Relaxed crystal structures

Mn5Co6Ga (Immm), relaxed in r2SCAN:
{"group": "Immm", "cell": {"a": 4.007, "b": 5.688, "c": 12.031}, "sites": [["Mn", "2a", 0, 0, 0], ["Mn", "4i", 0, 0, 0.3356], ["Mn", "4j", 0.5, 0, 0.1673], ["Co", "4h", 0, 0.257, 0.5], ["Co", "8l", 0, 0.2471, 0.1683], ["Ga", "2d", 0.5, 0, 0.5]]}
